Relaxed structures: F-43m GaP(110) on Pnna BiTaO4(010)

4 cells of GaP(110) on 3 of BiTaO4(010), with [001] along [100]; the film is strained by +3.7% and −3.1% in the plane and −0.7% along its normal. The learned potential PET-MAD placed the film on the substrate, for up to three pairs of terminations. DFT then relaxed up to 6 Å on each side of the interface, with the rest of the substrate held and the rest of the film rigid, and the same atoms of each slab alone.

The interface (24 Bi, 40 Ga, 96 O, 40 P and 24 Ta atoms), relaxed in r2SCAN+rVV10:
224
Lattice="0 5.6338 0 -14.8889 0 0 0 0 56" pbc="T T F"
Bi -11.312 4.12 7.201
Bi -6.349 4.12 7.201
Bi -1.386 4.12 7.201
O -10.537 2.3 7.786
O -5.574 2.3 7.786
O -0.611 2.3 7.786
O -14.588 4.998 7.927
O -9.625 4.998 7.927
O -4.662 4.998 7.927
O -12.444 0.697 9.034
O -7.481 0.697 9.034
O -2.518 0.697 9.034
O -12.312 3.676 9.01
O -7.349 3.676 9.01
O -2.386 3.676 9.01
Ta -11.178 1.939 9.586
Ta -6.215 1.939 9.586
Ta -1.252 1.939 9.586
Ta -13.755 4.866 9.67
Ta -8.792 4.866 9.67
Ta -3.829 4.866 9.67
O -9.949 0.692 10.349
O -4.986 0.692 10.349
O -0.023 0.692 10.349
O -14.832 3.455 10.301
O -9.87 3.455 10.301
O -4.907 3.455 10.301
O -12.017 2.343 11.353
O -7.054 2.343 11.353
O -2.091 2.343 11.353
O -12.868 5.131 11.454
O -7.905 5.131 11.454
O -2.942 5.131 11.454
Bi -13.529 1.409 12.55
Bi -8.566 1.409 12.55
Bi -3.603 1.409 12.55
Bi -11.286 4.225 12.55
Bi -6.323 4.225 12.55
Bi -1.36 4.225 12.55
O -11.969 0.492 13.694
O -7.006 0.492 13.694
O -2.043 0.492 13.694
O -12.846 3.309 13.694
O -7.883 3.309 13.694
O -2.92 3.309 13.694
O -14.854 2.023 14.844
O -9.891 2.023 14.844
O -4.928 2.023 14.844
O -9.961 4.84 14.844
O -4.998 4.84 14.844
O -0.035 4.84 14.844
Ta -11.167 0.765 15.489
Ta -6.204 0.765 15.489
Ta -1.241 0.765 15.489
Ta -13.648 3.582 15.489
Ta -8.685 3.582 15.489
Ta -3.722 3.582 15.489
O -12.443 2.023 16.134
O -7.48 2.023 16.134
O -2.517 2.023 16.134
O -12.372 4.84 16.134
O -7.409 4.84 16.134
O -2.446 4.84 16.134
O -10.364 0.492 17.285
O -5.401 0.492 17.285
O -0.438 0.492 17.285
O -14.451 3.309 17.285
O -9.488 3.309 17.285
O -4.525 3.309 17.285
Bi -13.768 1.409 18.428
Bi -8.805 1.409 18.428
Bi -3.842 1.409 18.428
Bi -11.047 4.225 18.428
Bi -6.084 4.225 18.428
Bi -1.121 4.225 18.428
O -10.364 2.325 19.572
O -5.401 2.325 19.572
O -0.438 2.325 19.572
O -14.451 5.142 19.572
O -9.488 5.142 19.572
O -4.525 5.142 19.572
O -12.443 0.793 20.722
O -7.48 0.793 20.722
O -2.517 0.793 20.722
O -12.372 3.61 20.722
O -7.409 3.61 20.722
O -2.446 3.61 20.722
Ta -11.167 2.052 21.367
Ta -6.204 2.052 21.367
Ta -1.241 2.052 21.367
Ta -13.648 4.869 21.367
Ta -8.685 4.869 21.367
Ta -3.722 4.869 21.367
O -14.854 0.793 22.012
O -9.891 0.793 22.012
O -4.928 0.793 22.012
O -9.961 3.61 22.012
O -4.998 3.61 22.012
O -0.035 3.61 22.012
O -11.969 2.325 23.163
O -7.006 2.325 23.163
O -2.043 2.325 23.163
O -12.846 5.142 23.163
O -7.883 5.142 23.163
O -2.92 5.142 23.163
Bi -13.529 1.409 24.306
Bi -8.566 1.409 24.306
Bi -3.603 1.409 24.306
Bi -11.286 4.225 24.306
Bi -6.323 4.225 24.306
Bi -1.36 4.225 24.306
O -11.99 0.488 25.427
O -6.986 0.482 25.469
O -2.086 0.49 25.524
O -12.877 3.299 25.457
O -7.818 3.264 25.475
O -2.872 3.276 25.474
O -9.936 2.091 26.492
O -5.056 4.733 26.545
O -9.98 4.898 26.509
O -4.853 1.9 26.562
O -0.195 4.716 26.629
O -14.812 1.819 26.673
Ta -3.733 3.56 27.209
Ta -8.723 3.667 27.209
Ta -1.222 0.631 27.266
Ta -6.125 0.657 27.261
Ta -11.092 0.783 27.26
Ta -13.62 3.637 27.262
O -12.535 5.016 27.846
O -7.415 1.976 27.88
O -2.484 2.017 27.934
O -12.397 2.115 27.941
O -7.458 4.904 27.859
O -2.613 4.868 27.922
O -10.264 0.59 28.928
O -4.649 3.126 28.935
O -14.581 3.211 28.86
O -9.401 3.244 28.911
O -5.277 0.355 29.101
O -0.665 0.538 29.43
Bi -8.502 1.557 29.704
Bi -13.589 1.654 29.792
Bi -3.347 1.615 29.871
Ga -5.078 4.482 30.207
Ga -1.006 5.137 31.043
P -6.916 3.593 31.259
P -2.995 3.941 31.317
P -10.436 3.699 31.449
P -14.065 3.785 31.552
Ga -8.596 4.946 31.964
Ga -12.192 4.947 32.056
P -4.771 1.026 33.093
P -1.148 1.034 33.123
Ga -6.533 2.487 33.321
Ga -3.016 2.556 33.309
P -8.488 1.097 33.428
Ga -10.382 2.478 33.448
P -12.288 1.123 33.454
Ga -14.242 2.469 33.467
Ga -4.788 5.414 35.132
P -6.623 3.902 35.233
P -2.96 3.91 35.24
Ga -1.139 5.369 35.17
P -14.169 3.914 35.3
P -10.383 3.904 35.307
Ga -12.272 5.282 35.319
Ga -8.49 5.291 35.307
P -12.256 1.086 37.162
P -8.534 1.086 37.162
P -4.812 1.086 37.162
P -1.09 1.086 37.162
Ga -14.117 2.512 37.162
Ga -10.395 2.512 37.162
Ga -6.673 2.512 37.162
Ga -2.95 2.512 37.162
P -14.117 3.903 39.07
P -10.395 3.903 39.07
P -6.673 3.903 39.07
P -2.951 3.903 39.07
Ga -12.256 5.329 39.07
Ga -8.534 5.329 39.07
Ga -4.811 5.329 39.07
Ga -1.089 5.329 39.07
P -12.256 1.086 40.978
P -8.534 1.086 40.978
P -4.812 1.086 40.978
P -1.09 1.086 40.978
Ga -14.117 2.512 40.978
Ga -10.395 2.512 40.978
Ga -6.673 2.512 40.978
Ga -2.95 2.512 40.978
P -14.117 3.903 42.887
P -10.395 3.903 42.887
P -6.673 3.903 42.887
P -2.951 3.903 42.887
Ga -12.256 5.329 42.887
Ga -8.534 5.329 42.887
Ga -4.811 5.329 42.887
Ga -1.089 5.329 42.887
P -12.256 1.064 44.807
P -8.534 1.064 44.807
P -4.812 1.064 44.807
P -1.09 1.064 44.807
Ga -14.115 2.499 44.77
Ga -10.393 2.499 44.77
Ga -6.671 2.499 44.77
Ga -2.949 2.499 44.77
P -14.119 3.91 46.685
P -10.397 3.91 46.685
P -6.675 3.91 46.685
P -2.953 3.91 46.685
Ga -12.256 5.332 46.772
Ga -8.534 5.332 46.772
Ga -4.812 5.332 46.772
Ga -1.089 5.332 46.772
Ga -14.122 2.13 48.175
Ga -10.4 2.13 48.175
Ga -6.678 2.13 48.175
Ga -2.956 2.13 48.175
P -12.262 0.95 48.791
P -8.54 0.95 48.791
P -4.818 0.95 48.791
P -1.095 0.95 48.791

The strained slab of F-43m GaP(110) alone (40 Ga and 40 P atoms), relaxed in r2SCAN+rVV10:
80
Lattice="0 5.6338 0 -14.8889 0 0 0 0 30.72" pbc="T T F"
P -14.113 3.738 6.594
P -10.39 3.738 6.593
P -6.668 3.738 6.593
P -2.946 3.738 6.594
Ga -12.251 4.918 7.21
Ga -8.529 4.918 7.21
Ga -4.807 4.918 7.21
Ga -1.085 4.918 7.209
Ga -14.108 2.485 8.614
Ga -10.386 2.486 8.613
Ga -6.663 2.485 8.613
Ga -2.941 2.485 8.613
P -12.249 1.064 8.701
P -8.527 1.064 8.701
P -4.804 1.063 8.701
P -1.082 1.063 8.701
P -14.108 3.852 10.579
P -10.386 3.852 10.579
P -6.664 3.852 10.579
P -2.941 3.852 10.579
Ga -12.245 5.286 10.614
Ga -8.523 5.286 10.614
Ga -4.801 5.286 10.614
Ga -1.079 5.286 10.614
P -12.247 1.057 12.498
P -8.524 1.057 12.498
P -4.802 1.057 12.498
P -1.08 1.057 12.498
Ga -14.107 2.482 12.498
Ga -10.385 2.482 12.498
Ga -6.663 2.482 12.498
Ga -2.941 2.482 12.498
P -14.108 3.874 14.406
P -10.386 3.874 14.406
P -6.663 3.874 14.406
P -2.941 3.874 14.406
Ga -12.246 5.299 14.406
Ga -8.524 5.299 14.406
Ga -4.802 5.299 14.406
Ga -1.08 5.299 14.406
P -12.247 1.057 16.314
P -8.524 1.057 16.314
P -4.802 1.057 16.314
P -1.08 1.057 16.314
Ga -14.107 2.482 16.314
Ga -10.385 2.482 16.314
Ga -6.663 2.482 16.314
Ga -2.941 2.482 16.314
P -14.108 3.874 18.223
P -10.386 3.874 18.223
P -6.663 3.874 18.223
P -2.941 3.874 18.223
Ga -12.246 5.299 18.223
Ga -8.524 5.299 18.223
Ga -4.802 5.299 18.223
Ga -1.08 5.299 18.223
P -12.247 1.034 20.143
P -8.524 1.034 20.143
P -4.802 1.034 20.143
P -1.08 1.034 20.143
Ga -14.106 2.47 20.107
Ga -10.384 2.47 20.107
Ga -6.662 2.47 20.107
Ga -2.939 2.47 20.107
P -14.11 3.881 22.021
P -10.387 3.881 22.021
P -6.665 3.881 22.021
P -2.943 3.881 22.021
Ga -12.247 5.302 22.108
Ga -8.524 5.302 22.108
Ga -4.802 5.302 22.108
Ga -1.08 5.302 22.108
Ga -14.113 2.101 23.511
Ga -10.391 2.101 23.511
Ga -6.668 2.101 23.511
Ga -2.946 2.101 23.511
P -12.252 0.92 24.127
P -8.53 0.92 24.127
P -4.808 0.92 24.127
P -1.086 0.92 24.127
